Relaxed crystal structures

Fe10Si6B (P-31m), relaxed in r2SCAN:
{"group": "P-31m", "cell": {"a": 6.751, "c": 4.661}, "sites": [["Fe", "2c", "1/3", "2/3", 0], ["Fe", "2d", "1/3", "2/3", 0.5], ["Fe", "6k", 0.2427, 0, 0.2542], ["Si", "6k", 0.601, 0, 0.2515], ["B", "1a", 0, 0, 0]]}

Fe10BeSi6 (P-31m), relaxed in r2SCAN:
{"group": "P-31m", "cell": {"a": 6.776, "c": 4.688}, "sites": [["Fe", "2c", "1/3", "2/3", 0], ["Fe", "2d", "1/3", "2/3", 0.5], ["Fe", "6k", 0.2531, 0, 0.2645], ["Si", "6k", 0.6068, 0, 0.2454], ["Be", "1a", 0, 0, 0]]}
